Relaxed surfaces of Ca2Pt2O7 (Fd-3m)

Miller indices refer to the conventional cell with roughly a = 10.2 Å. A slab's termination, or an adsorbate's site, needn't be the most stable one. Unless it was free, the lattice is the bulk crystal's, which may come from another functional.

A (111) slab (8 Ca, 28 O and 8 Pt atoms), relaxed in RPBE with the first 18 atoms held:
44
Lattice="7.3648 0 0 -3.6824 6.3781 0 0 0 25.5433" pbc="T T F"
Ca 0 0 10.981
Ca 3.682 0 10.981
Ca -1.841 3.189 10.981
Pt 1.841 3.189 10.981
O -1.841 5.315 11.733
O 0.352 2.329 12.02
O 3.33 2.329 12.02
O 1.841 4.909 12.02
O 4.034 0.203 13.523
O 7.013 0.203 13.523
O 5.524 2.783 13.523
Pt 0 2.126 13.988
Pt 3.682 2.126 13.988
Ca -1.841 5.315 13.988
Pt 1.841 5.315 13.988
O 1.841 1.47 14.452
O 0.352 4.049 14.452
O 3.33 4.049 14.452
O 0.356 2.332 7.54
O 3.326 2.332 7.54
O 1.841 4.904 7.54
Pt 1.841 1.11 7.992
Ca 5.524 1.063 7.953
O -1.841 3.541 8.04
Pt 0.04 4.229 7.992
Pt 3.642 4.229 7.992
O -3.377 6.202 8.04
O -0.305 6.202 8.04
O 1.841 1.404 9.967
O 0.295 4.082 9.967
O 3.387 4.082 9.967
O 5.524 1.063 10.121
O -0.349 1.925 15.928
O 4.031 1.925 15.928
O 1.841 5.718 15.928
O -1.841 5.315 16.332
Pt 5.524 1.063 17.036
Ca 1.841 1.076 17.06
Ca 0.011 4.246 17.06
Ca 3.672 4.246 17.06
O 1.841 3.189 17.742
O 4.097 0.24 17.977
O 6.95 0.24 17.977
O 5.524 2.71 17.977

A (111) slab with O added as an adsorbate (8 Ca, 29 O and 8 Pt atoms), relaxed in RPBE with the first 30 atoms held:
45
Lattice="7.3648 0 0 -3.6824 6.3781 0 0 0 25.5433" pbc="T T F"
O 4.097 0.24 6.317
O 6.95 0.24 6.317
O 5.524 2.71 6.317
O 1.841 3.189 6.552
Ca 1.841 1.076 7.234
Ca 0.011 4.246 7.234
Ca 3.672 4.246 7.234
Pt 5.524 1.063 7.258
O -1.841 5.315 7.961
O -0.349 1.925 8.366
O 4.031 1.925 8.366
O 1.841 5.718 8.366
O 1.841 1.47 9.842
O 0.352 4.049 9.842
O 3.33 4.049 9.842
Pt 0 2.126 10.306
Pt 3.682 2.126 10.306
Ca -1.841 5.315 10.306
Pt 1.841 5.315 10.306
O 4.034 0.203 10.77
O 7.013 0.203 10.77
O 5.524 2.783 10.77
O 0.352 2.329 12.273
O 3.33 2.329 12.273
O 1.841 4.909 12.273
O -1.841 5.315 12.561
Ca 0 0 13.312
Ca 3.682 0 13.312
Ca -1.841 3.189 13.312
Pt 1.841 3.189 13.312
O 5.524 1.08 14.125
O 0.311 4.089 14.285
O 3.371 4.089 14.285
O 1.841 1.51 14.419
O -3.362 6.148 15.892
O -0.32 6.148 15.892
O -1.841 3.49 16.087
Pt 0.04 4.175 16.245
Pt 3.642 4.175 16.245
Ca 5.524 1.015 16.301
Pt 1.841 1.01 16.404
O 1.841 4.86 16.694
O 0.326 2.289 16.756
O 3.356 2.289 16.756
O 1.841 0.402 18.133

A (111) slab with O added as an adsorbate (8 Ca, 29 O and 8 Pt atoms), relaxed in RPBE with the first 30 atoms held:
45
Lattice="7.3648 0 0 -3.6824 6.3781 0 0 0 25.5433" pbc="T T F"
O 4.097 0.24 6.317
O 6.95 0.24 6.317
O 5.524 2.71 6.317
O 1.841 3.189 6.552
Ca 1.841 1.076 7.234
Ca 0.011 4.246 7.234
Ca 3.672 4.246 7.234
Pt 5.524 1.063 7.258
O -1.841 5.315 7.961
O -0.349 1.925 8.366
O 4.031 1.925 8.366
O 1.841 5.718 8.366
O 1.841 1.47 9.842
O 0.352 4.049 9.842
O 3.33 4.049 9.842
Pt 0 2.126 10.306
Pt 3.682 2.126 10.306
Ca -1.841 5.315 10.306
Pt 1.841 5.315 10.306
O 4.034 0.203 10.77
O 7.013 0.203 10.77
O 5.524 2.783 10.77
O 0.352 2.329 12.273
O 3.33 2.329 12.273
O 1.841 4.909 12.273
O -1.841 5.315 12.561
Ca 0 0 13.312
Ca 3.682 0 13.312
Ca -1.841 3.189 13.312
Pt 1.841 3.189 13.312
O 5.485 1.053 14.212
O 3.37 4.098 14.298
O 1.905 1.417 14.384
O 0.323 4.047 14.357
O -1.9 3.764 15.915
O 0.21 0.041 16.262
Pt -0.028 4.411 16.323
Pt 3.578 4.444 16.255
Ca 5.515 1.307 16.361
Pt 1.704 1.385 16.384
O 3.284 0.06 16.58
O 1.792 5.081 16.744
O 3.238 2.573 16.767
O 0.212 2.53 16.865
O -0.585 5.707 17.826

A (111) slab with O added as an adsorbate (8 Ca, 29 O and 8 Pt atoms), relaxed in RPBE with the first 32 atoms held:
45
Lattice="7.3648 0 0 -3.6824 6.3781 0 0 0 25.5433" pbc="T T F"
O 0.356 2.332 6.29
O 3.326 2.332 6.29
O 1.841 4.904 6.29
Pt 1.841 1.11 6.742
Ca 5.524 1.063 6.703
Pt 0.04 4.229 6.742
Pt 3.642 4.229 6.742
O -1.841 3.541 6.79
O -3.377 6.202 6.79
O -0.305 6.202 6.79
O 1.841 1.404 8.717
O 0.295 4.082 8.717
O 3.387 4.082 8.717
O 5.524 1.063 8.871
Ca 0 0 9.731
Ca 3.682 0 9.731
Ca -1.841 3.189 9.731
Pt 1.841 3.189 9.731
O -1.841 5.315 10.483
O 0.352 2.329 10.77
O 3.33 2.329 10.77
O 1.841 4.909 10.77
O 4.034 0.203 12.273
O 7.013 0.203 12.273
O 5.524 2.783 12.273
Pt 0 2.126 12.738
Pt 3.682 2.126 12.738
Ca -1.841 5.315 12.738
Pt 1.841 5.315 12.738
O 1.841 1.47 13.202
O 0.352 4.049 13.202
O 3.33 4.049 13.202
O -0.262 2.012 14.729
O 1.786 5.717 14.692
O 3.956 1.854 14.775
O -1.855 5.34 15.039
Ca 1.776 1.007 15.578
Ca -0.119 4.211 15.615
Pt 5.659 1.053 15.776
Ca 3.741 4.292 15.756
O 7.153 0.268 16.672
O 5.481 2.703 16.717
O 0.713 6.251 17.037
O 1.688 4.106 17.193
O 1.454 5.326 17.851

A (111) slab (8 Ca, 28 O and 8 Pt atoms), relaxed in RPBE with the first 30 atoms held:
44
Lattice="7.3648 0 0 -3.6824 6.3781 0 0 0 25.5433" pbc="T T F"
O 4.097 0.24 6.317
O 6.95 0.24 6.317
O 5.524 2.71 6.317
O 1.841 3.189 6.552
Ca 1.841 1.076 7.234
Ca 0.011 4.246 7.234
Ca 3.672 4.246 7.234
Pt 5.524 1.063 7.258
O -1.841 5.315 7.961
O -0.349 1.925 8.366
O 4.031 1.925 8.366
O 1.841 5.718 8.366
O 1.841 1.47 9.842
O 0.352 4.049 9.842
O 3.33 4.049 9.842
Pt 0 2.126 10.306
Pt 3.682 2.126 10.306
Ca -1.841 5.315 10.306
Pt 1.841 5.315 10.306
O 4.034 0.203 10.77
O 7.013 0.203 10.77
O 5.524 2.783 10.77
O 0.352 2.329 12.273
O 3.33 2.329 12.273
O 1.841 4.909 12.273
O -1.841 5.315 12.561
Ca 0 0 13.312
Ca 3.682 0 13.312
Ca -1.841 3.189 13.312
Pt 1.841 3.189 13.312
O 5.524 1.066 14.172
O 1.841 1.403 14.321
O 0.296 4.081 14.324
O 3.386 4.081 14.324
O -3.378 6.19 16.23
O -0.304 6.19 16.23
Ca 5.524 1.048 16.337
Pt 1.841 1.096 16.293
O -1.841 3.528 16.277
Pt 0.039 4.214 16.299
Pt 3.644 4.214 16.299
O 1.841 4.89 16.747
O 0.358 2.318 16.752
O 3.325 2.318 16.752

A (111) slab with Cl added as an adsorbate (8 Ca, 1 Cl, 28 O and 8 Pt atoms), relaxed in RPBE with the first 32 atoms held:
45
Lattice="7.3648 0 0 -3.6824 6.3781 0 0 0 25.5433" pbc="T T F"
O 0.356 2.332 6.29
O 3.326 2.332 6.29
O 1.841 4.904 6.29
Pt 1.841 1.11 6.742
Ca 5.524 1.063 6.703
Pt 0.04 4.229 6.742
Pt 3.642 4.229 6.742
O -1.841 3.541 6.79
O -3.377 6.202 6.79
O -0.305 6.202 6.79
O 1.841 1.404 8.717
O 0.295 4.082 8.717
O 3.387 4.082 8.717
O 5.524 1.063 8.871
Ca 0 0 9.731
Ca 3.682 0 9.731
Ca -1.841 3.189 9.731
Pt 1.841 3.189 9.731
O -1.841 5.315 10.483
O 0.352 2.329 10.77
O 3.33 2.329 10.77
O 1.841 4.909 10.77
O 4.034 0.203 12.273
O 7.013 0.203 12.273
O 5.524 2.783 12.273
Pt 0 2.126 12.738
Pt 3.682 2.126 12.738
Ca -1.841 5.315 12.738
Pt 1.841 5.315 12.738
O 1.841 1.47 13.202
O 0.352 4.049 13.202
O 3.33 4.049 13.202
O -0.319 1.936 14.694
O 4.004 1.939 14.693
O 1.844 5.687 14.694
O -1.84 5.313 15.055
Ca 1.843 1.012 15.749
Ca -0.04 4.273 15.743
Ca 3.723 4.276 15.744
Pt 5.523 1.064 15.785
O 4.083 0.232 16.715
O 6.964 0.231 16.716
O 5.523 2.727 16.714
O 1.84 3.192 16.75
Cl 1.845 3.175 18.456

A (111) slab with Cl added as an adsorbate (8 Ca, 1 Cl, 28 O and 8 Pt atoms), relaxed in RPBE with the first 30 atoms held:
45
Lattice="7.3648 0 0 -3.6824 6.3781 0 0 0 25.5433" pbc="T T F"
O 4.097 0.24 6.317
O 6.95 0.24 6.317
O 5.524 2.71 6.317
O 1.841 3.189 6.552
Ca 1.841 1.076 7.234
Ca 0.011 4.246 7.234
Ca 3.672 4.246 7.234
Pt 5.524 1.063 7.258
O -1.841 5.315 7.961
O -0.349 1.925 8.366
O 4.031 1.925 8.366
O 1.841 5.718 8.366
O 1.841 1.47 9.842
O 0.352 4.049 9.842
O 3.33 4.049 9.842
Pt 0 2.126 10.306
Pt 3.682 2.126 10.306
Ca -1.841 5.315 10.306
Pt 1.841 5.315 10.306
O 4.034 0.203 10.77
O 7.013 0.203 10.77
O 5.524 2.783 10.77
O 0.352 2.329 12.273
O 3.33 2.329 12.273
O 1.841 4.909 12.273
O -1.841 5.315 12.561
Ca 0 0 13.312
Ca 3.682 0 13.312
Ca -1.841 3.189 13.312
Pt 1.841 3.189 13.312
O 5.513 1.057 14.138
O 1.845 1.422 14.297
O 0.313 4.075 14.297
O 3.33 4.049 14.36
O -1.803 3.609 15.856
O -3.3 6.201 15.856
O -0.252 6.233 16.08
Pt 1.885 1.135 16.261
Ca 5.568 1.089 16.316
Pt 0.085 4.254 16.261
Pt 3.716 4.271 16.357
O 0.392 2.353 16.712
O 3.35 2.35 16.805
O 1.869 4.916 16.805
Cl 4.492 4.719 18.534
